Relaxed surfaces of TiTaSi (Fddd)

Miller indices refer to the conventional cell with roughly a = 5.0 Å, b = 8.7 Å, c = 17.6 Å. A slab's termination, or an adsorbate's site, needn't be the most stable one. Unless it was free, the lattice is the bulk crystal's, which may come from another functional.

A (011) slab (12 Si, 12 Ta and 12 Ti atoms), relaxed in r2SCAN:
36
Lattice="4.9977 0 0 0 9.7793 0 0 0 25.2947" pbc="T T F"
Ti 3.014 3.183 7.628
Ti 4.482 8.072 7.628
Si 3.116 0.605 7.672
Si 4.381 5.495 7.672
Ta 0.635 1.314 8.291
Ta 1.864 6.203 8.291
Ta 0.661 3.799 9.355
Ta 1.838 8.689 9.355
Si 3.163 4.541 9.75
Si 4.334 9.43 9.75
Ti 3.117 1.924 10.086
Ti 4.38 6.814 10.086
Ti 0.622 1.32 11.308
Ti 1.877 6.21 11.308
Si 1.877 3.606 11.683
Si 0.622 8.495 11.683
Ta 4.372 4.326 12.043
Ta 3.125 9.215 12.043
Ta 3.125 1.907 13.252
Ta 4.372 6.797 13.252
Si 0.622 2.627 13.612
Si 1.877 7.516 13.612
Ti 0.622 0.023 13.987
Ti 1.877 4.912 13.987
Ti 4.38 4.309 15.209
Ti 3.117 9.198 15.209
Si 4.334 1.692 15.545
Si 3.163 6.581 15.545
Ta 1.838 2.433 15.939
Ta 0.661 7.323 15.939
Ta 0.635 0.029 17.003
Ta 1.864 4.919 17.003
Si 3.116 0.738 17.623
Si 4.381 5.627 17.623
Ti 4.482 3.05 17.666
Ti 3.014 7.939 17.666

A (010) slab (12 Si, 12 Ta and 12 Ti atoms), relaxed in r2SCAN:
36
Lattice="4.9977 0 0 -2.4988 8.776 0 0 0 27.0482" pbc="T T F"
Ti 0.625 6.582 7.794
Si 1.763 0.016 7.949
Si 1.985 4.372 7.949
Ta 4.247 0.816 8.302
Ta -0.499 3.572 8.302
Ti -1.874 6.582 8.866
Ti 1.874 2.194 9.405
Si 0.667 0 10.29
Si 3.081 4.388 10.29
Ta 0.61 5.163 10.255
Ta 0.64 8.001 10.255
Ti -0.625 2.194 10.952
Ti -1.874 6.582 11.775
Si 4.385 0.015 12.44
Si -0.637 4.373 12.44
Ta 1.89 0.827 12.452
Ta 1.858 3.561 12.452
Ti 0.625 6.582 13.121
Ti -0.625 2.194 13.928
Si 0.637 4.403 14.608
Ta 3.14 5.215 14.597
Ta -1.89 7.949 14.597
Si 0.613 8.761 14.608
Ti 1.874 2.194 15.274
Ti 0.625 6.582 16.096
Si 1.832 0 16.758
Ta 4.358 0.775 16.793
Ta -0.61 3.613 16.793
Si 1.916 4.388 16.758
Ti -1.874 6.582 17.643
Ti 1.874 2.194 18.182
Ta 0.499 5.204 18.746
Ta 0.75 7.96 18.746
Si 3.013 4.404 19.099
Si -1.763 8.76 19.099
Ti -0.625 2.194 19.254

A (133) slab (20 Si, 20 Ta and 20 Ti atoms), relaxed in r2SCAN:
60
Lattice="8.6496 0 0 2.1524 9.5395 0 0 0 25.7279" pbc="T T F"
Si 7.658 6.915 7.603
Ta 1.105 3.11 7.818
Si 3.282 1.823 8.108
Si 7.566 1.823 8.121
Ti 3.879 4.308 8.105
Ti 7.001 4.365 8.163
Ta 3.109 7.604 8.239
Ta 9.746 5.717 8.595
Ti 6.211 8.895 8.648
Si 5.418 6.377 8.675
Ti 9.072 8.773 8.661
Ta 1.107 0.6 9.13
Ta 5.42 2.07 9.6
Si 3.284 5.841 10.059
Ti 2.498 3.342 10.282
Ti 8.349 3.367 10.256
Ta 7.548 6.623 10.288
Si 3.278 0.862 10.553
Si 7.571 0.879 10.551
Ta 5.436 4.603 10.782
Ti 4.719 7.863 10.845
Ti 1.86 7.904 10.851
Si 9.744 5.415 11.177
Ta 7.581 9.146 11.385
Ta 1.098 1.114 12.023
Si 7.582 4.898 12.297
Ti 4.016 2.394 12.535
Ti 6.855 2.368 12.598
Ta 3.264 5.655 12.637
Si 5.426 9.428 12.859
Si 9.748 9.417 12.869
Ta 1.107 3.651 13.091
Ti 6.166 6.938 13.129
Ti 9.005 6.912 13.193
Si 5.439 4.408 13.431
Ta 3.274 8.192 13.704
Ta 5.44 0.16 14.343
Si 3.277 3.891 14.551
Ti 2.512 1.402 14.877
Ti 8.302 1.443 14.883
Ta 7.585 4.703 14.945
Si 5.45 8.427 15.176
Si 9.743 8.444 15.175
Ta 5.472 2.683 15.44
Ti 1.873 5.964 15.446
Ti 4.672 5.939 15.472
Si 1.087 3.465 15.669
Ta 7.6 7.236 16.128
Ta 3.264 8.706 16.598
Ti 6.81 0.411 17.08
Ti 3.949 0.533 17.067
Si 7.603 2.929 17.053
Ta 3.275 3.589 17.133
Ta 1.263 1.702 17.489
Ti 6.02 4.941 17.565
Ti 9.142 4.998 17.622
Si 5.455 7.483 17.607
Si 9.739 7.483 17.62
Ta 3.266 6.196 17.91
Si 5.363 2.391 18.125

A (101) slab (20 Si, 20 Ta and 20 Ti atoms), relaxed in r2SCAN:
60
Lattice="8.6296 0 0 0 9.1248 0 0 0 25.7072" pbc="T T F"
Si 7.516 0.249 7.352
Si 1.113 4.811 7.352
Ta 3.405 1.015 7.879
Ta 5.225 5.577 7.879
Ti 6.048 2.178 8.162
Ti 0.415 2.356 8.158
Ti 2.582 6.741 8.162
Ti 8.214 6.918 8.158
Ta 3.207 3.7 8.465
Si 7.514 4.401 8.471
Ta 5.422 8.263 8.465
Si 1.116 8.963 8.471
Si 5.397 4.033 9.886
Si 3.233 8.596 9.886
Ta 7.595 0.269 10.047
Ta 1.034 4.831 10.047
Ti 1.774 1.566 10.43
Ti 6.855 6.129 10.43
Ti 4.677 1.588 10.472
Ti 3.952 6.15 10.472
Ta 7.555 2.936 10.79
Ta 1.074 7.498 10.79
Si 3.224 3.705 11.059
Si 5.405 8.267 11.059
Si 1.07 3.376 12.256
Si 7.56 7.939 12.256
Ta 5.395 4.156 12.499
Ta 3.235 8.718 12.499
Ti 0.402 0.913 12.854
Ti 6.096 0.913 12.854
Ti 2.533 5.475 12.854
Ti 8.228 5.475 12.854
Ta 3.235 2.232 13.208
Ta 5.395 6.794 13.208
Si 7.56 3.011 13.451
Si 1.07 7.574 13.451
Si 5.405 2.682 14.649
Si 3.224 7.245 14.649
Ta 1.074 3.452 14.918
Ta 7.555 8.014 14.918
Ti 4.677 0.237 15.235
Ti 3.952 4.8 15.235
Ti 1.774 0.259 15.277
Ti 6.855 4.821 15.277
Ta 7.595 1.557 15.661
Ta 1.034 6.119 15.661
Si 3.233 2.354 15.821
Si 5.397 6.917 15.821
Si 1.116 1.987 17.236
Ta 5.422 2.687 17.242
Si 7.514 6.549 17.236
Ta 3.207 7.25 17.242
Ti 8.214 4.031 17.55
Ti 2.582 4.209 17.546
Ti 0.415 8.594 17.55
Ti 6.048 8.772 17.546
Ta 3.405 0.81 17.828
Ta 5.225 5.373 17.828
Si 7.516 1.576 18.355
Si 1.113 6.139 18.355

A (012) slab (16 Si, 16 Ta and 16 Ti atoms), relaxed in r2SCAN:
48
Lattice="4.9977 0 0 -2.4988 12.308 0 0 0 27.1866" pbc="T T F"
Si 0.619 0.882 7.378
Ta 3.198 1.358 8.146
Ti 0.573 3.334 8.067
Ti -0.667 9.013 8.634
Ta 1.885 11.073 8.566
Si 1.889 5.567 8.839
Si -0.629 11.592 8.816
Ti 1.915 8.073 9.534
Ta -0.615 6.103 9.584
Ta 3.143 3.409 9.894
Ti 0.625 1.336 10.027
Si 0.647 4.006 10.502
Si 0.605 10.132 10.556
Ti 3.131 0.396 10.955
Ta -1.879 10.739 11.06
Ta -0.647 8.011 11.479
Ti 1.881 6.042 11.552
Si 4.361 2.495 12.042
Si 1.86 8.627 12.07
Ti -0.621 5.077 12.548
Ta 1.858 3.071 12.621
Ta 0.612 0.39 13.011
Ti 0.632 10.678 13.123
Si 3.111 0.965 13.563
Si 3.111 7.116 13.623
Ti -1.867 9.71 14.063
Ta 0.612 7.691 14.175
Ti 4.377 3.003 14.639
Ta 1.858 5.009 14.566
Si -0.637 5.586 15.144
Si -0.639 11.762 15.116
Ti 1.881 2.038 15.634
Ta 4.35 0.07 15.707
Ta 0.619 9.65 16.127
Ti 3.131 7.685 16.231
Si -1.894 10.257 16.631
Si 0.647 4.075 16.685
Ti 0.625 6.745 17.159
Ta 3.143 4.672 17.293
Ta 4.383 1.978 17.602
Ti 1.915 0.008 17.652
Si 1.889 2.514 18.347
Si 1.87 8.797 18.37
Ta -0.614 9.315 18.621
Ti 1.832 11.375 18.553
Ta 3.198 6.723 19.041
Ti 0.573 4.747 19.119
Si 0.619 7.199 19.808

A (013) slab (20 Si, 20 Ta and 20 Ti atoms), relaxed in r2SCAN:
60
Lattice="4.9977 0 0 0 15.6389 0 0 0 25.7726" pbc="T T F"
Si 4.373 7.683 7.372
Si 0.624 15.502 7.372
Ti 3.212 3.33 7.789
Ti 1.785 11.149 7.789
Ta 0.59 5.357 8.12
Ta 4.407 13.177 8.12
Ta 3.203 0.247 8.195
Ta 1.795 8.066 8.195
Si 3.109 5.841 8.443
Si 1.889 13.661 8.443
Ti 0.6 2.198 8.48
Ti 4.398 10.018 8.48
Si 1.884 4.04 9.877
Si 3.114 11.859 9.877
Ti 4.381 7.582 10.062
Ti 0.617 15.402 10.062
Ta 3.14 1.778 10.378
Ta 1.858 9.597 10.378
Ta 4.363 4.529 10.496
Ta 0.635 12.349 10.496
Ti 1.872 6.47 10.804
Ti 3.126 14.29 10.804
Si 0.634 2.245 11.074
Si 4.364 10.065 11.074
Si 4.371 0.461 12.298
Si 0.627 8.281 12.298
Ti 1.878 4.043 12.511
Ti 3.119 11.862 12.511
Ta 4.368 6.038 12.808
Ta 0.629 13.858 12.808
Ta 1.87 0.917 12.965
Ta 3.128 8.736 12.965
Ti 4.377 2.912 13.262
Ti 0.62 10.732 13.262
Si 1.872 6.494 13.474
Si 3.126 14.313 13.474
Si 3.132 4.71 14.699
Si 1.865 12.529 14.699
Ti 4.37 0.485 14.969
Ti 0.627 8.304 14.969
Ta 1.864 2.425 15.276
Ta 3.134 10.245 15.276
Ta 0.641 5.177 15.394
Ta 4.357 12.997 15.394
Ti 3.116 7.192 15.711
Ti 1.882 15.011 15.711
Si 4.382 2.915 15.896
Si 0.615 10.734 15.896
Si 0.61 1.114 17.33
Ti 3.099 4.757 17.293
Si 4.388 8.933 17.33
Ti 1.899 12.576 17.293
Ta 0.704 6.708 17.577
Ta 4.294 14.527 17.577
Ta 3.089 1.598 17.652
Ta 1.909 9.417 17.652
Ti 0.713 3.625 17.984
Ti 4.284 11.444 17.984
Si 3.123 7.092 18.401
Si 1.875 14.911 18.401

A (100) slab (20 Si, 20 Ta and 20 Ti atoms), relaxed in r2SCAN:
60
Lattice="8.6296 0 0 -4.3148 8.776 0 0 0 26.1447" pbc="T T F"
Si 1.131 4.44 7.351
Si 1.027 8.724 7.351
Ta 5.3 5.332 7.633
Ti 2.563 6.493 7.594
Ti -0.406 6.671 7.594
Ta -3.143 7.832 7.633
Si 7.538 0.071 8.562
Si -1.065 4.317 8.562
Ta 3.267 0.732 8.718
Ti 0.503 2.219 8.691
Ti 5.969 2.169 8.691
Ta 3.205 3.656 8.718
Ta 1.062 5.199 9.931
Ta 1.095 7.965 9.931
Si 1.077 0.007 9.98
Si 5.395 4.381 9.98
Ti -1.764 6.537 9.975
Ti 3.921 6.627 9.975
Ta 7.543 0.812 11.171
Ti 1.774 2.214 11.182
Ti 4.699 2.174 11.182
Ta -1.07 3.576 11.171
Si 3.239 4.396 11.206
Si -1.081 8.768 11.206
Si 1.075 4.411 12.45
Ta 5.396 5.21 12.467
Ti -0.388 6.582 12.482
Ti 2.546 6.582 12.482
Ta -3.238 7.954 12.467
Si 1.082 8.753 12.45
Si 7.547 0.023 13.695
Ta 3.238 0.822 13.678
Ti 0.388 2.194 13.663
Ti 6.084 2.194 13.663
Ta 3.234 3.566 13.678
Si -1.075 4.365 13.695
Si 1.081 0.008 14.938
Si 5.391 4.38 14.938
Ta 1.07 5.2 14.973
Ti -1.774 6.562 14.963
Ti 3.931 6.602 14.963
Ta 1.087 7.964 14.973
Ta 7.534 0.811 16.214
Ti 4.708 2.149 16.17
Ti 1.764 2.239 16.17
Ta -1.062 3.577 16.214
Si 3.235 4.395 16.164
Si -1.077 8.769 16.164
Ta 5.424 5.12 17.427
Ta -3.267 8.044 17.427
Ti -0.503 6.557 17.454
Ti 2.66 6.607 17.454
Si 1.065 4.459 17.583
Si 1.092 8.705 17.583
Ta 3.143 0.944 18.511
Ta 3.329 3.444 18.511
Ti 0.406 2.105 18.551
Ti 6.066 2.283 18.551
Si 7.603 0.052 18.793
Si -1.131 4.336 18.793

A (131) slab (20 Si, 20 Ta and 20 Ti atoms), relaxed in r2SCAN:
60
Lattice="8.6496 0 0 -2.1657 8.8641 0 0 0 27.2454" pbc="T T F"
Si 7.563 4.175 7.541
Si 3.314 8.631 7.954
Ta 0.961 0.632 8.363
Ti 4.027 1.954 8.45
Ti 6.881 1.812 8.527
Ta 1.074 3.219 8.679
Ta 5.439 4.904 8.902
Ti -0.458 6.239 8.993
Ti 2.611 6.311 9.072
Si 1.081 8.41 9.12
Ta 5.382 7.691 9.231
Si 3.254 3.925 9.86
Si 7.57 3.905 9.93
Ta 5.373 0.171 10.617
Si -1.059 8.229 10.568
Ti 2.566 1.526 10.834
Ti -0.311 1.56 10.842
Ta 5.409 2.924 11.04
Ta 1.087 4.53 11.252
Ti 4 5.911 11.416
Ti 6.828 5.885 11.48
Ta 1.107 7.288 11.614
Si 5.412 8.101 11.795
Si 7.581 3.539 12.393
Si 3.252 3.571 12.369
Si 3.249 7.895 13.011
Ta -1.058 8.723 13.138
Ti 4.004 1.222 13.286
Ti 6.825 1.209 13.369
Ta 1.106 2.579 13.509
Ta 5.418 4.182 13.737
Ti -0.301 5.552 13.876
Ti 2.52 5.539 13.96
Ta 5.416 6.901 14.107
Si 1.109 7.729 14.234
Si 3.272 3.189 14.876
Si 7.593 3.221 14.852
Si -1.054 7.523 15.451
Ta 3.251 8.336 15.632
Ti 2.524 0.849 15.829
Ti 8.345 0.876 15.765
Ta 5.437 2.23 15.993
Ta 1.115 3.837 16.205
Ti 3.958 5.234 16.411
Ti 6.835 5.201 16.404
Ta 1.15 6.589 16.629
Si 5.417 7.396 16.677
Si 7.603 2.856 17.316
Si 3.27 2.835 17.385
Ta -1.024 7.933 18.015
Si 3.277 7.215 18.125
Ti 3.913 0.449 18.174
Ti 6.981 0.522 18.253
Ta 1.085 1.857 18.344
Ta 5.45 3.541 18.566
Ti -0.357 4.948 18.718
Ti 2.496 4.807 18.795
Ta 5.563 6.128 18.882
Si 1.044 6.993 19.291
Si 7.61 2.586 19.704

A (130) slab (36 Si, 36 Ta and 36 Ti atoms), relaxed in r2SCAN:
108
Lattice="8.6496 0 0 0 17.552 0 0 0 27.3653" pbc="T T F"
Si 3.229 4.44 7.554
Si 5.514 0.061 8.595
Si 1.152 8.75 8.579
Ti 6.93 2.138 8.837
Ti 4.027 2.279 8.763
Ta 1.065 3.593 8.785
Ta 5.389 5.223 8.813
Ti 8.356 6.504 8.763
Si 5.418 13.162 8.785
Ta 0.993 0.976 8.874
Ti 2.556 6.653 8.851
Ta 5.285 7.833 8.868
Si 7.571 8.8 9.762
Si 3.279 17.524 9.772
Si 7.559 4.392 9.929
Si 3.225 4.394 9.967
Ta 3.224 9.486 9.979
Ti 0.45 10.88 10.016
Ti 6.033 10.96 9.971
Ti 1.748 15.375 9.978
Ti 4.819 15.406 9.97
Ta 7.577 16.847 9.971
Ta 3.288 12.278 10.057
Ta 7.533 14.051 10.065
Si 1.084 13.161 11.078
Ta 5.409 0.798 11.18
Ti 2.551 2.162 11.187
Ti 8.333 2.195 11.188
Ta 5.394 3.58 11.19
Ta 1.074 5.21 11.205
Ti 4.002 6.58 11.196
Ti 6.88 6.617 11.186
Ta 1.05 7.987 11.164
Si 5.425 8.784 11.231
Si 5.405 13.163 11.193
Si 1.116 17.539 11.221
Si 3.247 4.397 12.444
Si 7.572 4.383 12.427
Ta 7.593 9.58 12.377
Ti 1.848 10.974 12.368
Ta 7.572 12.362 12.414
Ta 3.24 13.968 12.413
Ti 0.358 15.33 12.446
Ti 6.179 15.359 12.381
Ta 3.281 16.742 12.378
Si 7.594 0.015 12.475
Si 3.248 8.755 12.477
Ti 4.661 10.985 12.471
Ti 4.023 2.202 13.632
Ti 8.331 6.573 13.642
Ta 1.108 0.847 13.678
Ti 6.842 2.203 13.723
Ta 1.097 3.577 13.683
Ta 5.427 5.199 13.683
Ti 2.501 6.574 13.733
Ta 5.415 7.929 13.687
Si 1.091 8.788 13.681
Si 1.1 13.13 13.658
Si 5.424 13.198 13.708
Si 5.433 17.54 13.684
Si 3.276 0.021 14.888
Si 3.276 4.379 14.921
Si 7.601 4.393 14.938
Si 7.579 8.761 14.89
Ti 6.166 10.998 14.92
Ti 1.863 15.343 14.894
Ta 3.242 9.586 14.987
Ti 0.345 10.969 14.985
Ta 3.284 12.36 14.952
Ta 7.601 13.966 14.952
Ti 4.676 15.354 14.997
Ta 7.58 16.747 14.988
Si 5.407 8.789 16.145
Si 1.099 17.544 16.134
Ta 5.474 0.789 16.202
Ti 2.521 2.196 16.169
Ti 8.293 2.159 16.18
Ta 5.45 3.566 16.161
Ta 1.13 5.196 16.175
Ti 3.972 6.614 16.179
Ti 6.84 6.581 16.177
Ta 1.114 7.978 16.186
Si 1.119 13.165 16.173
Si 5.44 13.167 16.288
Ta 7.64 12.277 17.3
Ta 3.235 14.05 17.308
Ti 6.074 15.448 17.349
Si 3.298 4.382 17.398
Si 7.614 4.383 17.437
Ta 7.596 9.481 17.394
Ti 1.705 10.922 17.396
Ti 4.776 10.953 17.388
Ti 0.491 15.368 17.394
Ta 3.3 16.841 17.386
Si 3.244 8.804 17.594
Si 7.602 17.528 17.603
Ta 1.238 0.943 18.498
Ti 3.967 2.123 18.514
Ti 8.243 6.638 18.528
Ta 5.53 7.8 18.491
Ti 6.817 2.272 18.602
Ta 1.135 3.553 18.552
Ta 5.459 5.183 18.581
Ti 2.496 6.497 18.603
Si 1.105 13.166 18.58
Si 5.372 0.026 18.786
Si 1.009 8.715 18.77
Si 3.294 4.336 19.811
